Relaxed structures from a DFT study of these cases:
- Ta migration by the vacancy mechanism in TaB2 (P6/mmm)
- a neutral Ta vacancy in TaB2 (P6/mmm)

They can include metastable forms and reference structures, such as a clean host or a free molecule. Learned potentials proposed many of the starting structures, and made any amorphous part.

The perfect supercell (128 B and 64 Ta atoms), relaxed in r2SCAN:
192
Lattice="6.1809 -10.7056 0 -6.1809 -10.7056 0 0 0 -13.2166" pbc="T T T"
B -0.002 -19.626 -11.566
B -0.002 -17.839 -11.566
B -1.547 -16.949 -11.566
B 1.543 -16.949 -11.566
B -1.547 -15.163 -11.566
B 1.543 -15.163 -11.566
B -3.093 -14.273 -11.566
B -0.002 -14.273 -11.566
B 3.088 -14.273 -11.566
B -3.093 -12.487 -11.566
B -0.002 -12.487 -11.566
B 3.088 -12.487 -11.566
B -4.638 -11.597 -11.566
B -1.547 -11.597 -11.566
B 1.543 -11.597 -11.566
B 4.633 -11.597 -11.566
B -4.638 -9.81 -11.566
B -1.547 -9.81 -11.566
B 1.543 -9.81 -11.566
B 4.633 -9.81 -11.566
B -3.093 -8.92 -11.566
B -0.002 -8.92 -11.566
B 3.088 -8.92 -11.566
B -3.093 -7.134 -11.566
B -0.002 -7.134 -11.566
B 3.088 -7.134 -11.566
B -1.547 -6.244 -11.566
B 1.543 -6.244 -11.566
B -1.547 -4.458 -11.566
B 1.543 -4.457 -11.566
B -0.002 -3.567 -11.566
B -0.002 -1.781 -11.566
Ta 1.543 -18.733 -9.914
Ta -0.002 -16.056 -9.913
Ta 3.088 -16.056 -9.913
Ta -1.547 -13.38 -9.914
Ta 1.543 -13.38 -9.914
Ta 4.633 -13.38 -9.914
Ta -3.093 -10.703 -9.913
Ta -0.002 -10.703 -9.914
Ta 3.088 -10.703 -9.914
Ta 6.179 -10.703 -9.914
Ta -1.547 -8.027 -9.914
Ta 1.543 -8.027 -9.913
Ta 4.633 -8.027 -9.914
Ta -0.002 -5.351 -9.914
Ta 3.088 -5.351 -9.913
Ta 1.543 -2.674 -9.914
B -0.002 -19.626 -8.261
B -0.002 -17.84 -8.261
B -1.547 -16.949 -8.261
B 1.543 -16.949 -8.261
B -1.547 -15.163 -8.261
B 1.543 -15.163 -8.261
B -3.093 -14.273 -8.261
B -0.002 -14.273 -8.261
B 3.088 -14.273 -8.261
B -3.093 -12.487 -8.261
B -0.002 -12.487 -8.261
B 3.088 -12.487 -8.261
B -4.638 -11.597 -8.261
B -1.547 -11.597 -8.261
B 1.543 -11.597 -8.261
B 4.633 -11.597 -8.261
B -4.638 -9.81 -8.261
B -1.547 -9.81 -8.261
B 1.543 -9.81 -8.261
B 4.633 -9.81 -8.261
B -3.093 -8.92 -8.261
B -0.002 -8.92 -8.261
B 3.088 -8.92 -8.261
B -3.093 -7.134 -8.261
B -0.002 -7.134 -8.261
B 3.088 -7.134 -8.261
B -1.547 -6.244 -8.261
B 1.543 -6.244 -8.261
B -1.547 -4.458 -8.261
B 1.543 -4.457 -8.261
B -0.002 -3.567 -8.261
B -0.002 -1.781 -8.261
Ta 1.543 -18.733 -6.609
Ta -0.002 -16.056 -6.609
Ta 3.088 -16.056 -6.609
Ta -1.547 -13.38 -6.609
Ta 1.543 -13.38 -6.609
Ta 4.633 -13.38 -6.609
Ta -3.093 -10.703 -6.609
Ta -0.002 -10.703 -6.609
Ta 3.088 -10.703 -6.609
Ta 6.179 -10.703 -6.609
Ta -1.547 -8.027 -6.609
Ta 1.543 -8.027 -6.609
Ta 4.633 -8.027 -6.609
Ta -0.002 -5.351 -6.609
Ta 3.088 -5.351 -6.609
Ta 1.543 -2.674 -6.609
B -0.002 -19.626 -4.957
B -0.002 -17.839 -4.957
B -1.547 -16.949 -4.957
B 1.543 -16.949 -4.957
B -1.547 -15.163 -4.957
B 1.543 -15.163 -4.957
B -3.093 -14.273 -4.957
B -0.002 -14.273 -4.957
B 3.088 -14.273 -4.957
B -3.093 -12.487 -4.957
B -0.002 -12.487 -4.957
B 3.088 -12.487 -4.957
B -4.638 -11.597 -4.957
B -1.547 -11.597 -4.957
B 1.543 -11.597 -4.957
B 4.633 -11.597 -4.957
B -4.638 -9.81 -4.957
B -1.547 -9.81 -4.957
B 1.543 -9.81 -4.957
B 4.633 -9.81 -4.957
B -3.093 -8.92 -4.957
B -0.002 -8.92 -4.957
B 3.088 -8.92 -4.957
B -3.093 -7.134 -4.957
B -0.002 -7.134 -4.957
B 3.088 -7.134 -4.957
B -1.547 -6.244 -4.957
B 1.543 -6.244 -4.957
B -1.547 -4.458 -4.957
B 1.543 -4.457 -4.957
B -0.002 -3.567 -4.957
B -0.002 -1.781 -4.957
Ta 1.543 -18.733 -3.305
Ta -0.002 -16.056 -3.305
Ta 3.088 -16.056 -3.305
Ta -1.547 -13.38 -3.305
Ta 1.543 -13.38 -3.305
Ta 4.633 -13.38 -3.305
Ta -3.093 -10.703 -3.305
Ta -0.002 -10.703 -3.305
Ta 3.088 -10.703 -3.305
Ta 6.179 -10.703 -3.305
Ta -1.547 -8.027 -3.305
Ta 1.543 -8.027 -3.305
Ta 4.633 -8.027 -3.305
Ta -0.002 -5.351 -3.305
Ta 3.088 -5.351 -3.305
Ta 1.543 -2.674 -3.305
B -0.002 -19.626 -1.653
B -0.002 -17.84 -1.653
B -1.547 -16.949 -1.653
B 1.543 -16.949 -1.653
B -1.547 -15.163 -1.653
B 1.543 -15.163 -1.653
B -3.093 -14.273 -1.653
B -0.002 -14.273 -1.653
B 3.088 -14.273 -1.653
B -3.093 -12.487 -1.653
B -0.002 -12.487 -1.653
B 3.088 -12.487 -1.653
B -4.638 -11.597 -1.653
B -1.547 -11.597 -1.653
B 1.543 -11.597 -1.653
B 4.633 -11.596 -1.653
B -4.638 -9.81 -1.653
B -1.547 -9.81 -1.653
B 1.543 -9.81 -1.653
B 4.633 -9.81 -1.653
B -3.093 -8.92 -1.653
B -0.002 -8.92 -1.653
B 3.088 -8.92 -1.653
B -3.093 -7.134 -1.653
B -0.002 -7.134 -1.653
B 3.088 -7.134 -1.653
B -1.547 -6.244 -1.653
B 1.543 -6.244 -1.653
B -1.547 -4.458 -1.653
B 1.543 -4.457 -1.653
B -0.002 -3.567 -1.653
B -0.002 -1.781 -1.653
Ta 1.543 -18.733 -0.001
Ta -0.002 -16.056 -0.001
Ta 3.088 -16.056 -0.001
Ta -1.547 -13.38 -0.001
Ta 1.543 -13.38 -0.001
Ta 4.633 -13.38 -0.001
Ta -3.093 -10.703 -0.001
Ta -0.002 -10.703 -0.001
Ta 3.088 -10.703 -0.001
Ta 6.179 -10.703 -0.001
Ta -1.547 -8.027 -0.001
Ta 1.543 -8.027 -0.001
Ta 4.633 -8.027 -0.001
Ta -0.002 -5.351 -0.001
Ta 3.088 -5.351 -0.001
Ta 1.543 -2.674 -0.001
